Relaxed structures from a DFT study of an O vacancy holding one H in amorphous In-Ga-Zn oxide (In:Ga:Zn = 5:1:6)

They can include metastable forms and reference structures, such as a clean host or a free molecule. Learned potentials proposed many of the starting structures, and made any amorphous part.

A periodic cell (Ga6HIn30O89Zn36, charge +1), relaxed in r2SCAN:
162
Lattice="12.7451 0 0 0 12.7451 0 0 0 12.7451" pbc="T T T"
O 6.193 1.573 0.02
O 6.794 4.497 0.176
Ga 2.956 5.119 0.192
O 8.991 12.516 0.188
O 10.513 6.232 0.301
O 1.16 11.523 0.299
O 3.747 3.479 0.547
O 4.13 6.469 0.542
O 4.797 10.989 0.511
O 9.38 8.918 0.57
Zn 11.321 9.226 0.777
O 1.274 1.719 0.875
Zn 8.606 4.005 0.866
O 1.371 5.634 1.038
Zn 12.488 2.873 1.133
Zn 2.998 11.604 1.101
Zn 12.404 12.511 1.116
Zn 8.984 10.844 1.242
In 5.784 3.086 1.446
O 2.587 9.422 1.449
O 10.995 11.084 1.356
In 9.13 7.02 1.651
O 7.093 7.1 1.74
In 9.375 1.258 1.846
Zn 3.321 7.606 1.823
In 5.715 9.575 1.906
O 11.489 1.258 2.052
O 7.712 2.555 2.173
In 2.647 2.278 2.254
O 9.097 4.976 2.432
O 12.212 8.691 2.445
O 7.692 10.047 2.492
O 2.966 12.642 2.808
O 4.632 2.128 2.886
O 12.281 3.88 2.873
O 2.832 4.238 3.07
O 4.829 8.05 3.118
In 1.299 9.407 3.092
In 1.096 5.404 3.238
O 0.405 11.395 3.181
O 9.097 12.349 3.209
O 5.929 4.622 3.398
Zn 6.245 6.63 3.435
O 2.059 7.321 3.354
O 5.342 11.001 3.54
In 11.04 11.418 3.469
Zn 10.648 4.902 3.591
O 9.662 7.53 3.598
In 4.853 0.291 3.72
In 7.904 3.69 3.937
Ga 11.384 8.104 3.942
Zn 7.345 11.474 3.851
O 1.328 1.72 4.031
In 11.846 2.115 4.041
O 9.709 2.394 3.973
Ga 1.534 12.587 3.972
O 11.991 6.254 4.119
Zn 8.442 9.041 4.053
Ga 4.251 4.358 4.244
O 6.811 0.499 4.562
O 10.351 9.816 4.596
O 2.568 9.793 4.756
O 11.242 0.192 4.918
Zn 9.203 0.766 4.877
O 7.281 7.492 4.91
In 3.521 7.791 4.854
O 9.257 4.852 5.18
Zn 4.456 10.534 5.224
O 4.258 5.904 5.355
Zn 8.976 6.715 5.425
O 12.524 8.537 5.42
O 1.459 4.957 5.466
O 7.607 10.223 5.5
O 3.871 3.139 5.62
O 1.361 12.163 5.775
O 4.32 12.485 5.8
In 1.768 2.904 5.901
O 7.087 3.061 5.946
In 0.097 6.479 6.069
O 12.473 2.399 6.16
Zn 6.597 8.564 6.33
O 4.676 8.942 6.31
Zn 12.45 0.282 6.394
In 6.314 0.745 6.524
In 1.435 9.636 6.542
O 1.966 7.504 6.563
In 10.881 9.447 6.62
O 8.677 0.294 6.701
Zn 5.474 3.604 6.775
Zn 8.587 3.996 6.776
O 10.112 7.521 6.778
Ga 8.186 11.2 6.915
Ga 2.826 12.454 6.909
In 2.984 5.688 7.095
O 11.934 5.375 7.542
O 2.254 1.356 7.582
Zn 11.718 3.463 7.618
O 12.518 10.192 7.623
O 6.62 11.717 7.734
O 2.78 10.802 7.756
O 5.252 1.807 7.904
O 9.769 2.953 7.899
O 9.563 10.523 7.872
O 4.558 4.628 8.09
O 11.875 0.239 8.207
O 1.894 4.159 8.206
In 9.917 0.909 8.297
O 8.321 5.484 8.264
O 6.53 8.45 8.316
Zn 4.494 8.749 8.309
In 10.383 6.288 8.502
In 3.431 2.773 8.739
O 3.446 7.147 8.889
Zn 0.748 1.232 9.017
Zn 12.396 11.313 9.191
O 12.234 2.768 9.421
In 7.15 6.83 9.396
Zn 8.82 3.865 9.475
H 0.579 8.669 9.467
Zn 5.992 1.549 9.639
In 6.47 10.895 9.611
Zn 9.614 9.736 9.664
Zn 2.699 10.782 9.747
Zn 4.158 5.495 9.821
O 4.593 10.11 9.842
O 10.356 7.882 9.885
O 1.313 12.146 9.901
O 7.511 2.737 10.209
In 0.903 4.173 10.214
O 10.22 4.89 10.237
In 1.877 7.432 10.242
O 9.695 0.873 10.338
O 2.003 2.254 10.427
O 4.724 2.894 10.41
O 0.215 6.177 10.5
Zn 12.011 8.722 10.527
O 5.826 5.781 10.63
O 8.06 10.188 10.632
O 11.184 10.613 10.556
O 6.409 12.719 10.646
Zn 6.252 3.897 11.148
O 2.661 5.301 11.071
In 11.035 2.548 11.206
O 2.566 9.219 11.174
Zn 9.755 6.457 11.313
O 7.944 7.104 11.335
Zn 10.537 12.155 11.599
In 7.991 1.186 11.69
In 1.364 0.498 11.765
Zn 3.604 2.234 11.82
Zn 4.417 9.581 11.802
O 11.985 0.721 11.925
Zn 7.882 8.954 12.065
O 3.417 0.364 12.242
O 12.413 3.863 12.168
O 12.614 8.345 12.344
Zn 5.306 12.65 12.365
In 12.488 6.048 12.569
O 5.953 8.717 12.601
O 9.465 2.562 12.671
In 6.156 6.561 12.687
Zn 1.336 9.618 12.661

A periodic cell (Ga6HIn30O89Zn36, charge +1), relaxed in HSE06:
162
Lattice="12.7451 0 0 0 12.7451 0 0 0 12.7451" pbc="T T T"
O 6.218 1.575 0.027
O 6.777 4.489 0.186
Ga 2.96 5.121 0.196
O 9 12.527 0.186
O 10.537 6.285 0.295
O 1.165 11.531 0.302
O 4.132 6.466 0.548
O 4.8 10.995 0.506
O 3.755 3.485 0.554
O 9.367 8.922 0.576
Zn 11.311 9.209 0.806
O 1.298 1.738 0.864
Zn 8.59 3.993 0.867
O 1.369 5.628 1.039
Zn 12.503 2.874 1.136
Zn 3.004 11.621 1.102
Zn 12.386 12.497 1.111
Zn 8.988 10.848 1.248
In 5.791 3.072 1.449
O 10.99 11.075 1.392
O 2.584 9.425 1.455
In 9.14 7.015 1.652
O 7.114 7.066 1.722
Zn 3.329 7.611 1.829
In 9.38 1.256 1.854
In 5.707 9.6 1.91
O 11.487 1.263 2.046
O 7.721 2.555 2.183
In 2.655 2.284 2.251
O 9.116 4.976 2.414
O 12.23 8.692 2.468
O 7.678 10.06 2.494
O 2.965 12.636 2.824
O 4.631 2.097 2.856
O 12.296 3.874 2.88
O 2.826 4.23 3.079
O 4.832 8.066 3.115
In 1.309 9.413 3.088
In 1.103 5.403 3.234
O 0.4 11.389 3.193
O 9.097 12.361 3.222
O 5.924 4.62 3.402
Zn 6.253 6.638 3.416
O 2.066 7.315 3.357
O 5.33 11.013 3.539
In 11.039 11.418 3.489
Zn 10.655 4.893 3.588
O 9.68 7.541 3.586
In 4.839 0.291 3.737
In 7.908 3.698 3.934
Zn 7.339 11.479 3.862
O 1.324 1.723 4.013
In 11.846 2.115 4.028
O 9.719 2.402 3.972
Ga 11.4 8.094 3.952
Zn 8.448 9.049 4.048
Ga 1.522 12.592 3.964
O 12.009 6.243 4.116
Ga 4.249 4.371 4.243
O 6.781 0.492 4.59
O 10.371 9.817 4.609
O 2.539 9.772 4.77
O 11.251 0.207 4.905
Zn 9.215 0.779 4.886
O 7.29 7.501 4.887
In 3.518 7.783 4.853
O 9.255 4.856 5.162
Zn 4.43 10.526 5.213
O 4.241 5.904 5.358
Zn 8.979 6.717 5.41
O 1.47 4.942 5.476
O 12.504 8.493 5.455
O 7.615 10.233 5.503
O 3.866 3.134 5.6
O 1.359 12.195 5.765
O 4.307 12.474 5.811
In 1.775 2.89 5.863
O 7.094 3.088 5.923
O 12.487 2.417 6.147
In 0.11 6.452 6.063
Zn 6.593 8.552 6.316
O 4.67 8.935 6.295
Zn 12.454 0.313 6.385
In 6.285 0.699 6.539
O 1.967 7.484 6.563
In 10.879 9.423 6.627
In 1.429 9.595 6.559
O 8.694 0.292 6.715
Zn 5.468 3.582 6.759
Zn 8.587 4.004 6.765
O 10.057 7.534 6.8
Ga 8.205 11.202 6.914
Ga 2.805 12.451 6.907
In 2.979 5.673 7.096
O 11.908 5.396 7.525
O 2.261 1.365 7.578
Zn 11.732 3.478 7.624
O 12.517 10.178 7.61
O 2.751 10.801 7.748
O 6.643 11.709 7.746
O 5.263 1.8 7.899
O 9.775 2.957 7.89
O 9.569 10.509 7.86
O 4.544 4.609 8.08
O 11.874 0.256 8.198
O 1.897 4.179 8.244
In 9.927 0.93 8.295
O 8.312 5.475 8.263
O 6.515 8.37 8.292
Zn 4.519 8.717 8.31
In 10.363 6.296 8.495
In 3.423 2.776 8.735
O 3.431 7.137 8.892
Zn 0.751 1.241 9.025
Zn 12.396 11.32 9.167
O 12.234 2.783 9.437
In 7.142 6.796 9.399
Zn 8.833 3.866 9.468
H 0.59 8.668 9.468
Zn 6.004 1.577 9.642
In 6.464 10.931 9.628
Zn 9.604 9.736 9.657
Zn 2.696 10.773 9.736
Zn 4.147 5.488 9.816
O 4.609 10.112 9.835
O 10.359 7.885 9.875
O 1.311 12.149 9.906
O 7.517 2.752 10.228
In 0.909 4.176 10.231
O 10.213 4.919 10.222
In 1.873 7.439 10.232
O 9.699 0.899 10.328
O 1.994 2.252 10.428
O 4.708 2.887 10.402
O 0.241 6.18 10.526
Zn 11.996 8.733 10.544
O 11.175 10.625 10.534
O 5.812 5.776 10.636
O 8.03 10.155 10.61
O 6.422 12.739 10.648
O 2.664 5.283 11.084
In 11.055 2.536 11.221
Zn 6.235 3.893 11.159
O 2.574 9.214 11.164
Zn 9.759 6.475 11.309
O 7.93 7.087 11.326
Zn 10.533 12.17 11.573
In 8.004 1.202 11.697
In 1.368 0.49 11.77
Zn 3.575 2.253 11.819
Zn 4.428 9.581 11.798
O 11.995 0.717 11.925
Zn 7.87 8.933 12.061
O 3.416 0.374 12.239
O 12.406 3.868 12.169
O 12.616 8.366 12.353
Zn 5.304 12.67 12.362
In 12.497 6.053 12.572
O 5.945 8.709 12.628
O 9.477 2.56 12.671
In 6.151 6.553 12.691
Zn 1.35 9.623 12.657

A periodic cell (Ga6HIn30O89Zn36, charge -1), relaxed in r2SCAN:
162
Lattice="12.7451 0 0 0 12.7451 0 0 0 12.7451" pbc="T T T"
O 6.244 1.487 0.108
O 6.77 4.456 0.166
Ga 2.947 5.06 0.22
O 9.045 12.528 0.172
O 10.602 6.277 0.341
O 1.108 11.569 0.28
O 4.106 6.432 0.54
O 4.79 11.004 0.51
O 3.796 3.434 0.601
O 9.369 8.926 0.587
O 1.33 1.838 0.785
Zn 11.318 9.222 0.785
Zn 8.581 4.005 0.87
O 1.377 5.676 1.033
Zn 2.974 11.643 1.022
Zn 12.516 2.941 1.1
Zn 12.344 12.526 1.082
Zn 8.994 10.858 1.227
O 2.535 9.425 1.385
O 10.998 11.072 1.393
In 5.798 3.044 1.456
In 9.158 7.025 1.659
O 7.114 7.081 1.736
In 9.426 1.27 1.843
Zn 3.278 7.615 1.769
In 5.71 9.599 1.895
O 11.539 1.295 2.045
In 2.664 2.315 2.249
O 7.739 2.551 2.179
O 9.113 4.98 2.424
O 12.195 8.738 2.51
O 7.697 10.067 2.492
O 2.982 12.689 2.737
O 12.296 3.904 2.856
O 4.643 2.172 2.962
O 2.861 4.297 3.039
O 4.807 8.055 3.063
In 1.321 9.446 3.071
In 1.097 5.429 3.228
O 0.427 11.417 3.187
O 9.14 12.346 3.206
O 2.051 7.354 3.343
O 5.957 4.626 3.394
Zn 6.231 6.638 3.416
O 5.338 11.004 3.542
In 11.062 11.362 3.503
Zn 10.671 4.901 3.577
O 9.674 7.557 3.604
In 4.866 0.295 3.696
Zn 7.359 11.492 3.84
In 7.913 3.677 3.939
Ga 1.552 12.658 3.91
O 1.354 1.785 3.984
O 9.743 2.393 3.956
Ga 11.396 8.118 4.023
In 11.888 2.13 4.074
Zn 8.476 9.075 4.074
Ga 4.272 4.36 4.231
O 11.991 6.259 4.153
O 6.84 0.518 4.521
O 10.4 9.8 4.711
In 3.545 7.803 4.826
O 2.576 9.794 4.764
O 11.294 0.181 4.918
Zn 9.265 0.761 4.859
O 7.25 7.531 4.861
O 9.238 4.849 5.168
Zn 4.463 10.558 5.247
O 4.325 5.928 5.33
O 1.529 4.998 5.435
Zn 8.925 6.707 5.372
O 7.618 10.251 5.497
O 3.866 3.195 5.64
O 12.515 8.466 5.553
O 1.481 12.284 5.694
O 4.389 12.523 5.78
In 1.752 2.937 5.938
O 7.082 3.06 5.948
O 12.445 2.612 6.086
In 0.161 6.434 6.103
Zn 6.642 8.566 6.341
O 4.714 8.955 6.3
Zn 12.403 12.485 6.404
In 6.366 0.767 6.495
O 2.042 7.501 6.549
In 1.504 9.615 6.597
O 8.708 0.308 6.668
Zn 5.467 3.593 6.806
Zn 8.551 4.048 6.786
O 9.816 7.565 6.826
In 10.944 9.338 6.813
Ga 8.234 11.21 6.907
Ga 2.879 12.542 6.872
In 3.089 5.691 7.089
O 12.565 10.662 7.272
O 2.291 1.422 7.567
Zn 11.676 3.521 7.593
O 11.856 5.452 7.562
O 2.845 10.892 7.712
O 6.675 11.748 7.737
O 5.274 1.794 7.887
O 9.732 2.988 7.888
O 9.583 10.571 7.915
O 11.882 0.337 8.176
O 1.916 4.188 8.154
O 4.6 4.623 8.164
In 9.931 0.954 8.267
O 8.281 5.461 8.32
O 6.58 8.44 8.325
Zn 4.556 8.761 8.306
In 10.306 6.373 8.514
H 11.711 8.592 8.501
In 3.447 2.808 8.78
O 3.507 7.156 8.848
Zn 0.735 1.296 8.946
Zn 12.384 11.352 9.138
O 12.233 2.855 9.386
Zn 8.777 3.848 9.478
In 7.11 6.812 9.451
Zn 6.007 1.499 9.616
In 6.509 10.896 9.604
In 1.677 7.934 9.652
Zn 9.579 9.71 9.676
Zn 2.708 10.835 9.701
O 4.636 10.123 9.808
O 1.286 12.183 9.845
Zn 4.018 5.61 9.917
O 10.113 7.782 10.06
O 7.474 2.734 10.236
In 0.92 4.242 10.174
O 9.681 0.927 10.307
O 10.198 4.805 10.3
O 1.964 2.227 10.371
O 4.729 2.751 10.446
O 0.398 6.308 10.435
Zn 11.896 8.657 10.361
O 11.171 10.645 10.479
O 5.75 5.771 10.649
O 8.049 10.16 10.68
O 6.445 12.704 10.658
Zn 6.165 3.89 11.127
O 2.726 4.894 11.132
O 2.567 9.383 11.129
In 11.021 2.678 11.172
Zn 9.691 6.33 11.412
O 7.876 7.016 11.428
Zn 10.547 12.216 11.504
In 1.321 0.517 11.713
In 8 1.198 11.705
Zn 3.474 2.279 11.823
Zn 4.401 9.595 11.785
O 11.957 0.794 11.905
O 12.429 3.956 12.134
Zn 7.864 8.898 12.088
O 3.387 0.356 12.2
O 12.533 8.439 12.233
Zn 5.278 12.662 12.328
In 12.573 6.169 12.469
O 5.919 8.706 12.612
Zn 1.299 9.659 12.566
O 9.477 2.58 12.681
In 6.124 6.53 12.718

A periodic cell (Ga6HIn30O89Zn36, charge -1), relaxed in HSE06:
162
Lattice="12.7451 0 0 0 12.7451 0 0 0 12.7451" pbc="T T T"
O 9.467 2.52 0.027
O 6.256 1.494 0.126
O 6.737 4.451 0.172
O 9.02 12.524 0.174
Ga 2.962 5.069 0.256
O 10.629 6.368 0.252
O 1.127 11.576 0.296
O 4.773 10.994 0.502
O 4.122 6.443 0.552
O 9.357 8.951 0.551
O 3.774 3.434 0.663
Zn 11.301 9.235 0.781
O 1.311 1.775 0.883
Zn 8.547 3.99 0.871
O 1.407 5.685 1.092
Zn 2.97 11.644 1.085
Zn 12.367 12.553 1.099
Zn 12.532 2.925 1.182
Zn 8.989 10.859 1.207
O 10.995 11.096 1.397
In 5.783 3.034 1.471
O 2.526 9.441 1.468
In 9.175 7.002 1.575
O 7.145 7.039 1.667
Zn 3.269 7.625 1.785
In 9.408 1.282 1.871
In 5.692 9.634 1.887
O 11.517 1.275 2.12
O 7.71 2.565 2.228
In 2.654 2.304 2.308
O 9.151 4.982 2.385
O 12.243 8.649 2.386
O 7.667 10.103 2.458
O 2.982 12.677 2.807
O 12.312 3.903 2.935
O 4.637 2.153 2.968
O 4.816 8.082 3.042
O 2.815 4.265 3.127
In 1.276 9.401 3.144
O 0.414 11.398 3.223
O 9.114 12.39 3.231
In 1.092 5.445 3.306
Zn 6.222 6.65 3.333
O 5.923 4.646 3.419
O 2.081 7.334 3.381
O 9.666 7.573 3.503
O 5.352 11.047 3.54
In 11.05 11.439 3.478
Zn 10.669 4.892 3.598
In 4.853 0.313 3.757
Zn 7.354 11.515 3.847
Ga 11.395 8.118 3.882
O 1.346 1.754 4.043
O 9.741 2.418 4.005
In 7.888 3.691 3.957
Zn 8.45 9.093 4.007
Ga 1.537 12.632 3.95
In 11.882 2.122 4.132
O 11.97 6.293 4.196
Ga 4.251 4.394 4.273
O 6.815 0.531 4.587
O 10.371 9.815 4.565
O 2.628 9.809 4.744
O 7.214 7.573 4.763
In 3.564 7.823 4.836
Zn 9.248 0.788 4.899
O 11.276 0.171 4.96
O 9.21 4.88 5.139
Zn 8.881 6.728 5.22
O 12.644 8.661 5.235
Zn 4.483 10.559 5.236
O 4.269 5.947 5.378
O 1.468 5.063 5.53
O 7.63 10.271 5.487
O 3.838 3.217 5.668
O 1.459 12.213 5.736
O 4.375 12.511 5.827
In 1.736 2.981 5.969
O 7.087 3.13 5.964
O 12.468 2.562 6.136
In 0.117 6.594 6.144
Zn 6.663 8.546 6.311
O 4.729 8.957 6.294
Zn 12.385 12.468 6.441
In 6.357 0.732 6.547
In 1.491 9.678 6.519
O 2.012 7.578 6.572
In 10.954 9.359 6.58
O 8.719 0.303 6.714
O 9.583 7.771 6.669
Zn 5.453 3.609 6.82
Zn 8.614 4.044 6.769
Ga 8.266 11.198 6.904
Ga 2.859 12.53 6.906
In 3.013 5.715 7.114
O 12.519 10.568 7.307
O 11.684 5.39 7.381
O 2.301 1.415 7.594
Zn 11.692 3.503 7.643
H 11.976 7.872 7.562
O 2.791 10.877 7.739
O 9.66 10.529 7.826
O 6.714 11.725 7.756
O 5.294 1.806 7.899
O 9.733 2.954 7.888
O 11.882 0.308 8.207
O 1.9 4.18 8.197
O 4.555 4.653 8.169
In 10.312 6.595 8.219
In 9.946 0.949 8.306
O 8.419 5.505 8.347
O 6.527 8.306 8.27
Zn 4.545 8.707 8.3
In 3.441 2.822 8.791
O 3.376 7.177 8.892
Zn 0.735 1.294 8.979
Zn 12.412 11.333 9.157
O 12.247 2.844 9.438
In 7.144 6.779 9.432
Zn 8.825 3.837 9.461
Zn 6.017 1.528 9.642
Zn 9.601 9.744 9.608
In 6.477 10.933 9.623
In 1.548 7.926 9.697
Zn 2.695 10.81 9.726
O 4.643 10.102 9.787
Zn 3.999 5.642 9.928
O 10.316 7.836 9.885
O 1.291 12.183 9.884
O 7.479 2.743 10.246
O 9.667 0.918 10.328
In 0.944 4.193 10.259
O 1.976 2.213 10.409
O 4.722 2.765 10.444
O 0.442 6.225 10.516
Zn 11.956 8.772 10.527
O 11.152 10.656 10.487
O 10.139 4.561 10.574
O 5.759 5.794 10.635
O 8.021 10.076 10.564
O 6.43 12.712 10.678
Zn 6.17 3.899 11.123
O 2.577 9.368 11.14
O 2.774 4.848 11.175
In 11.026 2.708 11.26
Zn 9.795 6.317 11.265
O 7.964 7.009 11.349
Zn 10.543 12.249 11.532
In 1.34 0.519 11.75
In 8.003 1.213 11.723
Zn 3.487 2.314 11.845
Zn 4.411 9.575 11.768
O 11.97 0.804 11.936
Zn 7.875 8.88 12.039
O 12.482 3.932 12.226
O 3.391 0.398 12.256
O 12.595 8.432 12.321
Zn 5.267 12.679 12.357
In 12.61 6.156 12.532
O 5.94 8.704 12.595
Zn 1.353 9.654 12.625
In 6.13 6.535 12.681

A periodic cell (Ga6HIn30O89Zn36, charge +1), relaxed in r2SCAN:
162
Lattice="12.7451 0 0 0 12.7451 0 0 0 12.7451" pbc="T T T"
O 6.226 1.528 0.071
O 6.774 4.471 0.142
Ga 2.952 5.041 0.208
O 8.97 12.536 0.194
O 10.567 6.281 0.274
O 1.158 11.536 0.292
O 4.123 6.401 0.529
O 9.367 8.936 0.543
O 4.792 10.991 0.468
O 3.756 3.407 0.624
Zn 11.305 9.257 0.797
O 1.254 1.725 0.899
Zn 8.583 4.014 0.853
O 1.377 5.604 1.048
Zn 12.495 2.925 1.131
Zn 3.01 11.653 1.054
Zn 12.43 12.554 1.123
Zn 8.967 10.853 1.222
O 10.987 11.122 1.331
In 5.781 3.064 1.446
O 2.617 9.401 1.363
In 9.156 7.024 1.621
O 7.117 7.089 1.698
In 9.37 1.277 1.842
Zn 3.311 7.576 1.765
In 5.691 9.594 1.862
O 11.483 1.289 2.047
O 7.718 2.577 2.174
In 2.652 2.271 2.278
O 9.12 4.99 2.408
O 12.209 8.753 2.469
O 7.675 10.055 2.465
O 2.964 12.655 2.798
O 12.283 3.912 2.889
O 4.643 2.158 2.955
In 1.336 9.446 2.99
O 2.83 4.236 3.095
O 4.828 8.046 3.059
In 1.109 5.423 3.24
O 0.409 11.418 3.153
O 9.098 12.36 3.202
O 2.053 7.349 3.319
O 5.943 4.636 3.39
Zn 6.244 6.634 3.382
In 11.045 11.443 3.445
O 5.349 11.01 3.516
Zn 10.659 4.94 3.59
O 9.671 7.551 3.577
In 4.86 0.294 3.706
Zn 7.351 11.477 3.834
In 7.909 3.711 3.931
In 11.848 2.14 4.032
O 9.71 2.412 3.975
Ga 11.389 8.141 3.951
Zn 8.417 9.042 4.009
Ga 1.535 12.589 3.974
O 1.331 1.715 4.07
O 12.002 6.31 4.137
Ga 4.271 4.348 4.243
O 6.822 0.498 4.552
O 10.344 9.841 4.574
O 2.593 9.821 4.664
In 3.541 7.798 4.797
O 11.25 0.209 4.905
Zn 9.208 0.78 4.865
O 7.262 7.515 4.86
O 9.26 4.867 5.171
Zn 4.479 10.55 5.204
O 4.273 5.921 5.338
Zn 8.943 6.722 5.384
O 1.461 4.994 5.453
O 12.477 8.606 5.51
O 7.625 10.227 5.496
O 3.881 3.187 5.659
O 1.318 12.102 5.78
O 4.306 12.495 5.777
In 1.777 2.955 5.943
O 7.071 3.082 5.944
In 0.118 6.502 6.077
O 12.468 2.437 6.162
Zn 6.594 8.562 6.309
O 4.668 8.956 6.278
Zn 12.464 0.38 6.371
In 1.472 9.675 6.434
In 6.32 0.806 6.497
O 1.982 7.545 6.509
In 10.781 9.444 6.593
O 8.684 0.325 6.691
Zn 5.48 3.666 6.818
Zn 8.583 4.002 6.769
O 10.006 7.549 6.785
Ga 8.174 11.242 6.896
Ga 2.816 12.472 6.885
In 3.017 5.706 7.082
O 11.908 5.42 7.528
O 2.258 1.363 7.556
Zn 11.716 3.505 7.627
O 2.738 10.811 7.717
O 6.617 11.76 7.718
O 12.514 10.038 7.824
O 5.258 1.837 7.887
O 9.773 2.968 7.892
O 9.577 10.58 7.859
O 1.893 4.128 8.129
O 11.872 0.21 8.176
O 4.563 4.681 8.153
In 9.919 0.929 8.295
O 8.294 5.467 8.254
O 6.512 8.416 8.281
Zn 4.493 8.742 8.287
H 12.724 9.269 8.425
In 10.335 6.303 8.484
In 3.454 2.808 8.757
O 3.366 7.176 8.858
Zn 0.771 1.26 8.991
Zn 12.342 11.445 9.344
O 12.24 2.776 9.407
In 7.095 6.793 9.377
Zn 8.826 3.868 9.48
Zn 6.02 1.52 9.602
Zn 9.577 9.745 9.645
In 6.463 10.914 9.592
In 1.544 7.833 9.732
Zn 2.695 10.81 9.71
O 4.598 10.121 9.785
Zn 4.009 5.636 9.904
O 10.333 7.903 9.864
O 1.313 12.182 9.884
O 7.506 2.754 10.202
In 0.931 4.172 10.212
O 10.23 4.915 10.207
O 9.7 0.887 10.334
O 1.996 2.205 10.39
O 4.751 2.787 10.414
O 0.376 6.197 10.498
O 5.752 5.796 10.622
Zn 11.919 8.743 10.625
O 8.03 10.168 10.616
O 11.125 10.63 10.587
O 6.433 12.72 10.641
Zn 6.193 3.911 11.099
O 2.743 4.876 11.121
O 2.529 9.313 11.074
In 11.048 2.55 11.204
Zn 9.743 6.444 11.313
O 7.927 7.076 11.308
In 7.987 1.217 11.687
Zn 10.505 12.174 11.662
In 1.368 0.518 11.762
Zn 3.559 2.28 11.811
Zn 4.378 9.568 11.753
O 11.987 0.717 11.908
Zn 7.85 8.927 12.046
O 12.406 3.88 12.154
O 3.412 0.391 12.269
Zn 5.302 12.662 12.339
O 12.599 8.381 12.383
In 12.553 6.089 12.522
O 5.913 8.698 12.569
Zn 1.355 9.64 12.585
O 9.469 2.575 12.665
In 6.14 6.54 12.671

A periodic cell (Ga6HIn30O89Zn36, charge +1), relaxed in HSE06:
162
Lattice="12.7451 0 0 0 12.7451 0 0 0 12.7451" pbc="T T T"
O 6.251 1.528 0.079
O 6.755 4.465 0.156
Ga 2.955 5.042 0.218
O 8.983 12.546 0.19
O 10.586 6.327 0.267
O 1.163 11.546 0.292
O 4.118 6.406 0.527
O 9.354 8.938 0.548
O 4.792 10.999 0.466
O 3.768 3.415 0.636
Zn 11.296 9.241 0.819
O 1.276 1.745 0.892
Zn 8.567 4.005 0.856
O 1.372 5.6 1.048
Zn 12.509 2.928 1.134
Zn 3.011 11.671 1.058
Zn 12.413 12.54 1.117
Zn 8.973 10.857 1.228
In 5.787 3.046 1.449
O 2.607 9.405 1.375
O 10.982 11.113 1.366
In 9.164 7.019 1.62
O 7.135 7.057 1.68
In 9.378 1.275 1.847
Zn 3.316 7.586 1.769
In 5.681 9.618 1.866
O 11.482 1.292 2.042
O 7.727 2.575 2.185
In 2.66 2.276 2.278
O 9.135 4.991 2.393
O 12.226 8.745 2.483
O 7.66 10.07 2.465
O 2.961 12.653 2.815
O 4.643 2.129 2.929
O 12.296 3.909 2.897
In 1.338 9.447 2.994
O 2.827 4.232 3.098
O 4.831 8.061 3.056
In 1.114 5.421 3.238
O 0.404 11.411 3.162
O 9.101 12.373 3.213
O 2.061 7.34 3.322
O 5.941 4.634 3.407
Zn 6.253 6.64 3.365
O 5.337 11.022 3.514
In 11.045 11.444 3.461
Zn 10.662 4.928 3.585
O 9.684 7.564 3.565
In 4.844 0.294 3.729
Zn 7.345 11.485 3.843
In 7.909 3.71 3.931
In 11.854 2.141 4.02
O 9.724 2.421 3.976
Ga 11.402 8.131 3.955
Zn 8.418 9.049 4.002
Ga 1.522 12.595 3.968
O 1.328 1.719 4.061
O 12.01 6.301 4.138
Ga 4.265 4.363 4.244
O 6.795 0.491 4.575
O 10.364 9.841 4.584
O 2.567 9.798 4.678
O 7.272 7.522 4.842
In 3.539 7.789 4.795
O 11.264 0.222 4.891
Zn 9.23 0.791 4.872
O 9.245 4.867 5.155
Zn 4.456 10.543 5.193
O 4.253 5.921 5.346
Zn 8.948 6.723 5.368
O 1.465 4.984 5.457
O 12.47 8.576 5.526
O 7.631 10.236 5.498
O 3.87 3.184 5.642
O 1.317 12.124 5.769
O 4.297 12.484 5.788
In 1.778 2.951 5.929
O 7.076 3.087 5.938
In 0.125 6.483 6.071
O 12.479 2.452 6.154
Zn 6.584 8.549 6.294
O 4.659 8.949 6.264
Zn 12.471 0.401 6.363
In 1.475 9.635 6.45
In 6.313 0.782 6.51
O 1.978 7.524 6.51
In 10.78 9.416 6.59
O 8.71 0.322 6.701
Zn 5.467 3.642 6.804
Zn 8.581 4.008 6.762
O 9.982 7.545 6.79
Ga 8.194 11.245 6.892
Ga 2.799 12.468 6.878
In 3.011 5.695 7.089
O 11.892 5.439 7.518
O 2.263 1.366 7.554
Zn 11.731 3.519 7.635
O 2.707 10.812 7.709
O 6.65 11.766 7.731
O 12.51 10.027 7.806
O 9.583 10.554 7.839
O 5.265 1.826 7.885
O 9.779 2.975 7.886
O 1.894 4.129 8.145
O 4.547 4.66 8.144
O 11.868 0.228 8.167
In 9.932 0.953 8.293
O 8.291 5.463 8.255
O 6.493 8.333 8.254
Zn 4.511 8.707 8.293
H 12.721 9.274 8.413
In 10.326 6.31 8.482
In 3.447 2.804 8.755
O 3.349 7.161 8.863
Zn 0.773 1.266 8.999
Zn 12.346 11.448 9.317
O 12.239 2.79 9.424
In 7.09 6.763 9.382
Zn 8.837 3.872 9.474
Zn 6.032 1.55 9.608
Zn 9.567 9.747 9.635
In 6.454 10.952 9.604
In 1.538 7.835 9.731
Zn 2.688 10.797 9.7
O 4.614 10.121 9.773
Zn 3.999 5.621 9.904
O 10.335 7.908 9.855
O 1.307 12.185 9.892
O 7.513 2.769 10.222
In 0.937 4.169 10.229
O 10.224 4.942 10.197
O 9.704 0.917 10.324
O 1.987 2.201 10.391
O 4.737 2.784 10.406
O 0.42 6.191 10.527
O 5.742 5.792 10.628
Zn 11.91 8.765 10.627
O 7.996 10.133 10.585
O 11.114 10.649 10.562
O 6.443 12.74 10.645
Zn 6.178 3.907 11.112
O 2.753 4.839 11.137
O 2.542 9.314 11.069
In 11.065 2.544 11.22
Zn 9.748 6.467 11.307
O 7.914 7.061 11.3
Zn 10.502 12.194 11.634
In 7.999 1.231 11.695
Zn 4.389 9.572 11.748
In 1.373 0.512 11.767
Zn 3.534 2.307 11.811
O 11.996 0.719 11.909
Zn 7.839 8.911 12.04
O 12.397 3.886 12.156
O 3.41 0.41 12.27
Zn 5.296 12.683 12.338
O 12.597 8.402 12.381
In 12.56 6.1 12.523
O 5.907 8.694 12.596
Zn 1.367 9.643 12.58
O 9.477 2.574 12.667
In 6.132 6.535 12.675
